Relaxed surfaces of ZrKC2Hf2O2 (R-3m)

Miller indices refer to the conventional cell with roughly a = 3.3 Å, c = 33.3 Å. A slab's termination, or an adsorbate's site, needn't be the most stable one. Unless it was free, the lattice is the bulk crystal's, which may come from another functional.

A (0001) slab (4 C, 4 Hf, 2 K, 4 O and 2 Zr atoms), relaxed in RPBE:
16
Lattice="3.3121 0 0 0 5.7367 0 0 0 27.3515" pbc="T T F"
K 0 5.686 7.861
O 1.656 0.912 9.804
O 0 3.851 9.866
Hf 0 1.931 10.969
Hf 1.656 4.773 11.007
C 0 0.008 12.269
C 1.656 2.857 12.252
Zr 1.656 0.956 13.676
Zr 0 3.824 13.676
C 0 1.904 15.082
C 1.656 4.792 15.099
Hf 1.656 2.876 16.345
Hf 0 5.718 16.383
O 1.656 1 17.547
O 0 3.798 17.486
K 0 1.963 19.49

A (0001) slab with CO added as an adsorbate (9 C, 8 Hf, 4 K, 9 O and 4 Zr atoms), relaxed in RPBE with the first 18 atoms held:
34
Lattice="3.3121 5.7367 0 -3.3121 5.7367 0 0 0 27.3515" pbc="T T F"
K 0 5.686 6.611
K 0 11.423 6.611
O 0 3.851 8.616
O -1.656 6.649 8.554
O 1.656 6.649 8.554
O 0 9.588 8.616
Hf 0 1.931 9.719
Hf 0 7.668 9.719
Hf -1.656 4.773 9.757
Hf 1.656 4.773 9.757
C 0 0.008 11.019
C 0 5.744 11.019
C -1.656 8.594 11.002
C 1.656 8.594 11.002
Zr 0 3.824 12.426
Zr -1.656 6.693 12.426
Zr 1.656 6.693 12.426
Zr 0 9.561 12.426
C 0 1.914 13.847
C -1.655 4.781 13.838
C 1.655 4.781 13.838
C 0 7.649 13.839
Hf 0.001 5.731 15.075
Hf -1.643 8.613 15.129
Hf 1.643 8.612 15.129
Hf 0 11.458 15.132
O 0 9.563 16.2
O 0 3.834 16.288
O -1.656 6.693 16.288
O 1.656 6.692 16.286
K 0.003 1.946 18.256
K -0.017 5.871 18.382
C 0.285 8.571 19.767
O 0.367 9.712 20.047

A (0001) slab with CO added as an adsorbate (9 C, 8 Hf, 4 K, 9 O and 4 Zr atoms), relaxed in RPBE with the first 18 atoms held:
34
Lattice="3.3121 5.7367 0 -3.3121 5.7367 0 0 0 27.3515" pbc="T T F"
K 0 5.686 6.611
K 0 11.423 6.611
O 0 3.851 8.616
O -1.656 6.649 8.554
O 1.656 6.649 8.554
O 0 9.588 8.616
Hf 0 1.931 9.719
Hf 0 7.668 9.719
Hf -1.656 4.773 9.757
Hf 1.656 4.773 9.757
C 0 0.008 11.019
C 0 5.744 11.019
C -1.656 8.594 11.002
C 1.656 8.594 11.002
Zr 0 3.824 12.426
Zr -1.656 6.693 12.426
Zr 1.656 6.693 12.426
Zr 0 9.561 12.426
C -0.001 1.904 13.834
C 1.656 4.791 13.849
C 0.001 7.64 13.834
C -1.656 4.79 13.851
Hf -1.656 2.877 15.095
Hf 1.656 2.877 15.093
Hf 0 5.72 15.135
Hf 0.001 11.456 15.134
O 0.003 3.794 16.238
O -0.002 9.532 16.238
O -1.656 6.733 16.29
O 1.656 6.731 16.303
K 0.002 1.938 18.241
K 0 7.691 18.241
C -1.644 5.358 19.738
O -1.639 4.18 19.832

A (0001) slab (8 C, 8 Hf, 4 K, 8 O and 4 Zr atoms), relaxed in RPBE with the first 18 atoms held:
32
Lattice="3.3121 5.7367 0 -3.3121 5.7367 0 0 0 27.3515" pbc="T T F"
K 0 5.686 6.611
K 0 11.423 6.611
O 0 3.851 8.616
O -1.656 6.649 8.554
O 1.656 6.649 8.554
O 0 9.588 8.616
Hf 0 1.931 9.719
Hf 0 7.668 9.719
Hf -1.656 4.773 9.757
Hf 1.656 4.773 9.757
C 0 0.008 11.019
C 0 5.744 11.019
C -1.656 8.594 11.002
C 1.656 8.594 11.002
Zr 0 3.824 12.426
Zr -1.656 6.693 12.426
Zr 1.656 6.693 12.426
Zr 0 9.561 12.426
C 0 1.914 13.844
C -1.655 4.781 13.837
C 1.654 4.781 13.837
C 0 7.649 13.836
Hf 0 5.735 15.081
Hf -1.643 8.612 15.132
Hf 1.643 8.612 15.132
Hf 0 11.458 15.134
O 0 9.562 16.196
O 0 3.829 16.278
O -1.655 6.694 16.278
O 1.654 6.694 16.278
K 0 1.917 18.29
K 0 5.744 18.429
